Relaxed surfaces of GdSc2K3O6 (C2/m)

Miller indices refer to the conventional cell with roughly a = 5.8 Å, b = 10.0 Å, c = 6.4 Å, beta = 107.4°. A slab's termination, or an adsorbate's site, needn't be the most stable one. Unless it was free, the lattice is the bulk crystal's, which may come from another functional.

A (131) slab (5 Gd, 15 K, 30 O and 10 Sc atoms, net moment 35 μB), relaxed in r2SCAN:
60
Lattice="7.9631 0 0 -3.82 9.0441 0 0 0 25.849" pbc="T T F"
K 2.799 4.185 7.71
K 4.271 7.191 7.71
K 1.531 1.092 7.851
O 4.174 1.579 7.899
O 5.66 4.853 7.901
Gd 6.161 2.648 8.092
O -0.939 7.725 8.051
O 1.554 6.578 8.194
O 6.794 0.416 8.335
O 0.299 3.626 8.325
Sc -0.462 5.72 8.271
Sc 0.907 8.666 8.27
O 6.319 2.578 10.286
O -0.363 5.552 10.284
O 1.08 8.705 10.289
Sc 6.941 0.472 10.456
K 3.583 2.006 10.476
Sc 0.358 3.476 10.451
K 4.966 5.023 10.479
Gd 1.774 6.482 10.483
K -1.633 8.04 10.527
O 0.896 1.411 10.599
O 2.325 4.287 10.741
O 3.79 7.502 10.762
O 6.908 0.39 12.645
O 0.403 3.558 12.63
O 1.83 6.455 12.787
Gd 1.012 1.359 12.924
K 5.666 2.871 12.884
Sc 2.391 4.362 12.921
K -0.898 5.881 12.924
Sc 3.776 7.401 12.928
K 0.501 8.892 12.965
O 4.337 5.308 13.062
O 3.079 2.329 13.204
O -2.199 8.205 13.219
O 2.376 4.261 15.087
O 3.842 7.476 15.108
O 1.128 1.308 15.25
K -0.163 3.723 15.322
K 6.404 0.713 15.373
Sc 3.046 2.246 15.393
Gd 4.393 5.281 15.366
K 1.201 6.739 15.37
Sc -2.154 8.287 15.398
O 3.668 0.141 15.563
O 5.087 3.058 15.56
O -1.433 6.21 15.565
O 3.193 2.303 17.514
O -2.095 8.137 17.524
Sc 5.26 3.097 17.579
Sc -1.334 6.043 17.578
O 4.613 5.184 17.655
Gd 3.826 0.07 17.757
O -0.857 4.037 17.798
O 5.813 1.14 17.95
O 0.507 6.91 17.948
K 0.492 1.627 17.998
K 1.896 4.572 18.139
K 3.368 7.578 18.139

A (10-1) slab (5 Gd, 15 K, 30 O and 10 Sc atoms, net moment 35 μB), relaxed in r2SCAN:
60
Lattice="7.2402 0 0 0 9.9478 0 0 0 25.8486" pbc="T T F"
K 3.574 3.329 7.702
K 3.574 6.619 7.702
K 3.552 0 7.872
O 5.816 1.794 7.905
O 5.816 8.154 7.905
O 5.848 4.974 8.042
Gd 7.183 0 8.099
O 1.349 4.974 8.19
O 1.454 1.759 8.33
Sc 7.13 3.353 8.266
Sc 7.13 6.595 8.266
O 1.454 8.189 8.33
O 0.116 0 10.297
O 0.044 3.242 10.279
O 0.044 6.705 10.279
Sc 1.559 1.655 10.455
K 5.107 1.666 10.483
Gd 1.604 4.974 10.475
K 5.095 4.974 10.519
Sc 1.559 8.293 10.455
K 5.107 8.282 10.483
O 2.916 0 10.593
O 3.01 3.205 10.756
O 3.01 6.742 10.756
O 1.563 1.741 12.64
O 1.563 8.206 12.64
O 1.662 4.974 12.778
Gd 3.038 0 12.924
K 6.658 0 12.924
Sc 3.038 3.303 12.924
K 6.658 3.312 12.924
Sc 3.038 6.645 12.924
K 6.658 6.636 12.924
O 4.414 4.974 13.071
O 4.512 1.741 13.209
O 4.512 8.206 13.209
O 3.066 3.205 15.092
O 3.066 6.742 15.092
O 3.16 0 15.256
K 0.981 4.974 15.33
K 0.969 1.666 15.366
Sc 4.517 1.655 15.393
Gd 4.472 4.974 15.374
K 0.969 8.282 15.366
Sc 4.517 8.293 15.393
O 5.96 0 15.552
O 6.032 3.242 15.569
O 6.032 6.705 15.569
O 4.622 1.759 17.519
O 4.622 8.189 17.519
Sc 6.186 3.353 17.583
Sc 6.186 6.595 17.583
Gd 6.133 0 17.75
O 4.727 4.974 17.658
O 0.228 4.974 17.807
O 0.26 1.794 17.944
O 0.26 8.154 17.944
K 2.524 0 17.977
K 2.502 3.329 18.146
K 2.502 6.619 18.146

A (001) slab (4 Gd, 12 K, 24 O and 8 Sc atoms, net moment 28 μB), relaxed in r2SCAN:
48
Lattice="5.7434 0 0 0 9.9478 0 0 0 27.8488" pbc="T T F"
K 3.91 3.166 8.016
K 3.91 6.782 8.016
K 1.766 0 8.051
O 2.781 1.734 9.716
O 3.083 4.974 9.708
O 2.781 8.214 9.716
O 0.13 0 9.79
O 5.637 3.18 9.778
O 5.637 6.768 9.778
Gd 0.985 4.974 10.616
Gd 3.843 0 10.798
Sc 0.953 1.674 10.844
Sc 0.953 8.273 10.844
Sc 3.847 3.328 10.989
Sc 3.847 6.619 10.989
O 1.965 3.26 11.936
O 1.965 6.688 11.936
O 1.822 0 11.963
O 4.818 1.75 12.002
O 4.713 4.974 11.986
O 4.818 8.198 12.002
K 0.017 0 13.906
K 2.828 1.634 13.936
K 0.045 3.34 13.913
K 2.857 4.974 13.943
K 0.045 6.608 13.913
K 2.828 8.314 13.936
O 3.8 3.224 15.847
O 3.8 6.724 15.847
O 3.905 0 15.863
O 0.909 1.714 15.913
O 1.052 4.974 15.886
O 0.909 8.234 15.913
Sc 4.77 1.645 16.86
Sc 4.77 8.302 16.86
Sc 1.92 3.299 17.005
Sc 1.92 6.648 17.005
Gd 4.774 4.974 17.051
Gd 1.889 0 17.233
O 5.535 0 18.141
O 2.98 1.794 18.07
O 0.092 3.24 18.133
O 2.744 4.974 18.059
O 0.092 6.708 18.133
O 2.98 8.154 18.07
K 4.707 1.808 19.833
K 1.108 4.974 19.798
K 4.707 8.14 19.833
